Relaxed structures from a DFT study of MoO2(C2H5)I adsorbed on Mo(110)

They can include metastable forms and reference structures, such as a clean host or a free molecule. Learned potentials proposed many of the starting structures, and made any amorphous part.

A slab (C2H5IMo65O2), relaxed in rev-vdW-DF2 with the first 32 atoms held:
75
Lattice="10.9074 0 0 -3.6358 10.2836 0 0 0 25" pbc="T T F"
Mo 0 0 6
Mo 2.727 0 6
Mo 5.454 0 6
Mo 8.181 0 6
Mo -0.909 2.571 6
Mo 1.818 2.571 6
Mo 4.545 2.571 6
Mo 7.272 2.571 6
Mo -1.818 5.142 6
Mo 0.909 5.142 6
Mo 3.636 5.142 6
Mo 6.363 5.142 6
Mo -2.727 7.713 6
Mo 0 7.713 6
Mo 2.727 7.713 6
Mo 5.454 7.713 6
Mo 0.909 1.285 8.226
Mo 3.636 1.285 8.226
Mo 6.363 1.285 8.226
Mo 9.089 1.285 8.226
Mo 0 3.856 8.226
Mo 2.727 3.856 8.226
Mo 5.454 3.856 8.226
Mo 8.181 3.856 8.226
Mo -0.909 6.427 8.226
Mo 1.818 6.427 8.226
Mo 4.545 6.427 8.226
Mo 7.272 6.427 8.226
Mo -1.818 8.998 8.226
Mo 0.909 8.998 8.226
Mo 3.636 8.998 8.226
Mo 6.363 8.998 8.226
Mo 8.155 0.006 10.448
Mo 3.652 5.171 10.437
Mo 2.737 7.732 10.441
Mo 7.255 10.26 10.433
Mo 5.447 0.009 10.472
Mo 1.807 2.572 10.467
Mo 4.543 2.577 10.464
Mo 7.27 2.571 10.468
Mo 9.973 2.553 10.45
Mo -1.804 5.145 10.484
Mo 0.916 5.148 10.46
Mo 6.373 5.144 10.457
Mo -2.697 7.694 10.471
Mo 0.01 7.702 10.485
Mo 5.462 7.716 10.47
Mo -0.901 10.27 10.481
Mo 0.86 1.235 12.533
Mo 6.347 8.994 12.541
Mo 6.365 1.296 12.608
Mo 2.763 3.823 12.63
Mo 5.458 3.847 12.633
Mo 8.091 3.925 12.595
Mo 1.829 6.397 12.642
Mo 4.532 6.408 12.565
Mo 7.295 6.45 12.629
Mo 0.997 8.968 12.592
Mo 3.65 9.02 12.611
Mo 3.671 1.25 12.734
Mo 9.084 1.329 12.678
Mo -0.053 3.865 12.696
Mo -0.944 6.466 12.672
Mo -1.749 9.03 12.705
O 2.175 0.529 14.017
O -0.381 2.163 13.952
Mo 1.73 2.567 14.518
I 0.787 5.277 15.098
H 5.079 3.838 15.198
H 3.979 1.651 15.745
C 3.416 2.6 15.842
C 4.378 3.756 16.058
H 3.868 4.728 16.141
H 2.758 2.474 16.745
H 5.01 3.623 16.954

A slab (C2H5IMo65O2), relaxed in rev-vdW-DF2 with the first 32 atoms held:
75
Lattice="10.9074 0 0 -3.6358 10.2836 0 0 0 25" pbc="T T F"
Mo 0 0 6
Mo 2.727 0 6
Mo 5.454 0 6
Mo 8.181 0 6
Mo -0.909 2.571 6
Mo 1.818 2.571 6
Mo 4.545 2.571 6
Mo 7.272 2.571 6
Mo -1.818 5.142 6
Mo 0.909 5.142 6
Mo 3.636 5.142 6
Mo 6.363 5.142 6
Mo -2.727 7.713 6
Mo 0 7.713 6
Mo 2.727 7.713 6
Mo 5.454 7.713 6
Mo 0.909 1.285 8.226
Mo 3.636 1.285 8.226
Mo 6.363 1.285 8.226
Mo 9.089 1.285 8.226
Mo 0 3.856 8.226
Mo 2.727 3.856 8.226
Mo 5.454 3.856 8.226
Mo 8.181 3.856 8.226
Mo -0.909 6.427 8.226
Mo 1.818 6.427 8.226
Mo 4.545 6.427 8.226
Mo 7.272 6.427 8.226
Mo -1.818 8.998 8.226
Mo 0.909 8.998 8.226
Mo 3.636 8.998 8.226
Mo 6.363 8.998 8.226
Mo 2.726 0.013 10.438
Mo 5.478 0.033 10.419
Mo 4.552 2.594 10.444
Mo 0.91 5.139 10.449
Mo 9.063 5.12 10.437
Mo 4.569 10.277 10.443
Mo -0.891 2.554 10.47
Mo 1.827 2.558 10.462
Mo 7.274 2.573 10.466
Mo 6.336 5.145 10.453
Mo 3.607 5.161 10.485
Mo -0.004 7.704 10.481
Mo 2.722 7.733 10.494
Mo 5.45 7.711 10.483
Mo 8.173 7.682 10.477
Mo -3.618 10.273 10.48
Mo 3.636 1.298 12.615
Mo 6.377 1.301 12.556
Mo 9.081 1.255 12.629
Mo 0.005 3.825 12.581
Mo 8.17 3.844 12.563
Mo 2.719 3.901 12.578
Mo 5.471 3.88 12.621
Mo -0.905 6.287 12.622
Mo 4.667 6.385 12.612
Mo 6.215 9.029 12.607
Mo 0.931 9.137 12.563
Mo 0.868 1.237 12.658
Mo 7.275 6.467 12.731
Mo -1.827 8.935 12.674
Mo 3.622 8.961 12.728
Mo 1.763 6.447 12.813
O -2.127 7.263 14.013
O 2.139 8.222 14.016
Mo -0.034 7.869 14.461
H 1.819 5.56 14.84
I 2.407 0.299 15.039
C 0.856 6.02 15.212
H 0.152 5.191 15.362
C 1.116 6.841 16.465
H 0.562 7.845 16.487
H 2.17 7.122 16.585
H 0.74 6.347 17.371

A slab (C2H5IMo65O2), relaxed in rev-vdW-DF2 with the first 32 atoms held:
75
Lattice="10.9074 0 0 -3.6358 10.2836 0 0 0 25" pbc="T T F"
Mo 0 0 6
Mo 2.727 0 6
Mo 5.454 0 6
Mo 8.181 0 6
Mo -0.909 2.571 6
Mo 1.818 2.571 6
Mo 4.545 2.571 6
Mo 7.272 2.571 6
Mo -1.818 5.142 6
Mo 0.909 5.142 6
Mo 3.636 5.142 6
Mo 6.363 5.142 6
Mo -2.727 7.713 6
Mo 0 7.713 6
Mo 2.727 7.713 6
Mo 5.454 7.713 6
Mo 0.909 1.285 8.226
Mo 3.636 1.285 8.226
Mo 6.363 1.285 8.226
Mo 9.089 1.285 8.226
Mo 0 3.856 8.226
Mo 2.727 3.856 8.226
Mo 5.454 3.856 8.226
Mo 8.181 3.856 8.226
Mo -0.909 6.427 8.226
Mo 1.818 6.427 8.226
Mo 4.545 6.427 8.226
Mo 7.272 6.427 8.226
Mo -1.818 8.998 8.226
Mo 0.909 8.998 8.226
Mo 3.636 8.998 8.226
Mo 6.363 8.998 8.226
Mo 8.166 0.023 10.448
Mo 1.795 2.549 10.44
Mo 9.981 2.552 10.439
Mo 5.473 7.74 10.428
Mo 5.454 0.001 10.466
Mo 4.534 2.571 10.463
Mo 7.257 2.577 10.474
Mo -1.806 5.136 10.481
Mo 0.906 5.132 10.459
Mo 3.629 5.147 10.477
Mo 6.376 5.14 10.479
Mo -2.699 7.691 10.466
Mo 0.005 7.698 10.484
Mo 2.737 7.74 10.451
Mo -0.907 10.273 10.455
Mo 7.273 10.276 10.468
Mo 4.584 6.499 12.535
Mo 6.367 9.018 12.539
Mo 0.925 1.293 12.571
Mo 3.642 1.277 12.617
Mo 6.353 1.284 12.605
Mo 9.073 1.266 12.611
Mo 2.746 3.805 12.644
Mo 8.241 3.787 12.59
Mo 0.021 3.856 12.638
Mo -1.828 8.973 12.629
Mo 0.818 9.056 12.594
Mo 5.468 3.852 12.741
Mo -0.954 6.449 12.658
Mo 7.278 6.359 12.7
Mo 1.818 6.458 12.702
Mo 3.592 8.995 12.678
O 5.74 5.52 14.009
O 3.301 7.364 13.961
Mo 3.68 5.253 14.529
I 0.847 5.108 15.097
H 5.257 3.212 15.668
C 4.29 3.691 15.878
H 3.536 2.92 16.079
H 3.935 5.777 16.604
C 4.373 4.776 16.942
H 5.403 5.028 17.224
H 3.777 4.557 17.84

A slab (C2H5IMo65O2), relaxed in rev-vdW-DF2 with the first 32 atoms held:
75
Lattice="10.9074 0 0 -3.6358 10.2836 0 0 0 25" pbc="T T F"
Mo 0 0 6
Mo 2.727 0 6
Mo 5.454 0 6
Mo 8.181 0 6
Mo -0.909 2.571 6
Mo 1.818 2.571 6
Mo 4.545 2.571 6
Mo 7.272 2.571 6
Mo -1.818 5.142 6
Mo 0.909 5.142 6
Mo 3.636 5.142 6
Mo 6.363 5.142 6
Mo -2.727 7.713 6
Mo 0 7.713 6
Mo 2.727 7.713 6
Mo 5.454 7.713 6
Mo 0.909 1.285 8.226
Mo 3.636 1.285 8.226
Mo 6.363 1.285 8.226
Mo 9.089 1.285 8.226
Mo 0 3.856 8.226
Mo 2.727 3.856 8.226
Mo 5.454 3.856 8.226
Mo 8.181 3.856 8.226
Mo -0.909 6.427 8.226
Mo 1.818 6.427 8.226
Mo 4.545 6.427 8.226
Mo 7.272 6.427 8.226
Mo -1.818 8.998 8.226
Mo 0.909 8.998 8.226
Mo 3.636 8.998 8.226
Mo 6.363 8.998 8.226
Mo 8.209 0.024 10.446
Mo 1.809 2.553 10.444
Mo 0.885 5.105 10.427
Mo 9.07 5.137 10.448
Mo 5.456 0 10.476
Mo 4.533 2.581 10.457
Mo 7.253 2.58 10.475
Mo 9.997 2.564 10.468
Mo 3.615 5.143 10.455
Mo 6.355 5.146 10.467
Mo -2.725 7.715 10.473
Mo 0.013 7.694 10.487
Mo 2.745 7.717 10.474
Mo 5.457 7.742 10.475
Mo -3.613 10.278 10.455
Mo -0.899 10.278 10.459
Mo 0.909 1.243 12.609
Mo 3.619 1.304 12.581
Mo 6.348 1.344 12.611
Mo 9.103 1.273 12.563
Mo -0.01 3.824 12.56
Mo 2.743 3.829 12.625
Mo 8.182 3.867 12.615
Mo 7.394 6.387 12.592
Mo -1.824 9.011 12.607
Mo 3.65 9.086 12.643
Mo 5.506 3.873 12.65
Mo 1.713 6.308 12.66
Mo 4.579 6.43 12.674
Mo -0.9 6.489 12.675
Mo 6.349 8.96 12.712
Mo 0.926 9.09 12.7
O 4.878 8.106 14.024
O 2.256 9.301 14.251
Mo 2.886 7.404 14.471
C 0.619 6.414 14.725
H -0.388 6.964 14.653
H -0.182 4.389 15.018
I 4.125 4.77 15.061
H 1.041 7.218 15.425
C 0.396 5.155 15.576
H 1.336 4.682 15.887
H -0.197 5.376 16.481

A slab (C2H5IMo65O2), relaxed in rev-vdW-DF2 with the first 32 atoms held:
75
Lattice="10.9074 0 0 -3.6358 10.2836 0 0 0 25" pbc="T T F"
Mo 0 0 6
Mo 2.727 0 6
Mo 5.454 0 6
Mo 8.181 0 6
Mo -0.909 2.571 6
Mo 1.818 2.571 6
Mo 4.545 2.571 6
Mo 7.272 2.571 6
Mo -1.818 5.142 6
Mo 0.909 5.142 6
Mo 3.636 5.142 6
Mo 6.363 5.142 6
Mo -2.727 7.713 6
Mo 0 7.713 6
Mo 2.727 7.713 6
Mo 5.454 7.713 6
Mo 0.909 1.285 8.226
Mo 3.636 1.285 8.226
Mo 6.363 1.285 8.226
Mo 9.089 1.285 8.226
Mo 0 3.856 8.226
Mo 2.727 3.856 8.226
Mo 5.454 3.856 8.226
Mo 8.181 3.856 8.226
Mo -0.909 6.427 8.226
Mo 1.818 6.427 8.226
Mo 4.545 6.427 8.226
Mo 7.272 6.427 8.226
Mo -1.818 8.998 8.226
Mo 0.909 8.998 8.226
Mo 3.636 8.998 8.226
Mo 6.363 8.998 8.226
Mo -0.91 2.585 10.438
Mo 1.842 2.603 10.419
Mo 4.569 2.565 10.443
Mo 0.916 5.165 10.445
Mo -2.726 7.71 10.448
Mo 5.427 7.691 10.437
Mo 2.722 0.02 10.494
Mo 7.29 2.56 10.479
Mo -1.809 5.13 10.462
Mo 3.638 5.144 10.466
Mo 6.381 5.125 10.47
Mo -0.029 7.732 10.486
Mo 2.7 7.716 10.453
Mo 1.814 10.282 10.484
Mo 4.537 10.253 10.477
Mo 7.268 10.275 10.48
Mo 6.215 1.317 12.606
Mo 0.93 1.425 12.563
Mo 5.445 3.826 12.629
Mo 0.001 3.868 12.615
Mo 2.741 3.871 12.556
Mo 4.533 6.415 12.562
Mo 7.276 6.396 12.582
Mo -0.918 6.473 12.578
Mo 1.834 6.451 12.622
Mo 6.366 8.858 12.621
Mo 1.032 8.956 12.613
Mo 3.62 1.249 12.728
Mo 9.079 1.223 12.674
Mo 8.139 3.809 12.659
Mo 3.639 9.038 12.731
Mo -1.872 9.018 12.811
O 2.136 0.508 14.016
O 5.144 9.833 14.013
Mo -0.036 0.157 14.46
H -1.827 8.135 14.843
I 9.677 2.871 15.038
C -2.791 8.59 15.215
H 7.413 7.76 15.36
H 0.546 0.129 16.491
C -2.537 9.409 16.471
H -1.484 9.688 16.599
H -2.919 8.913 17.373
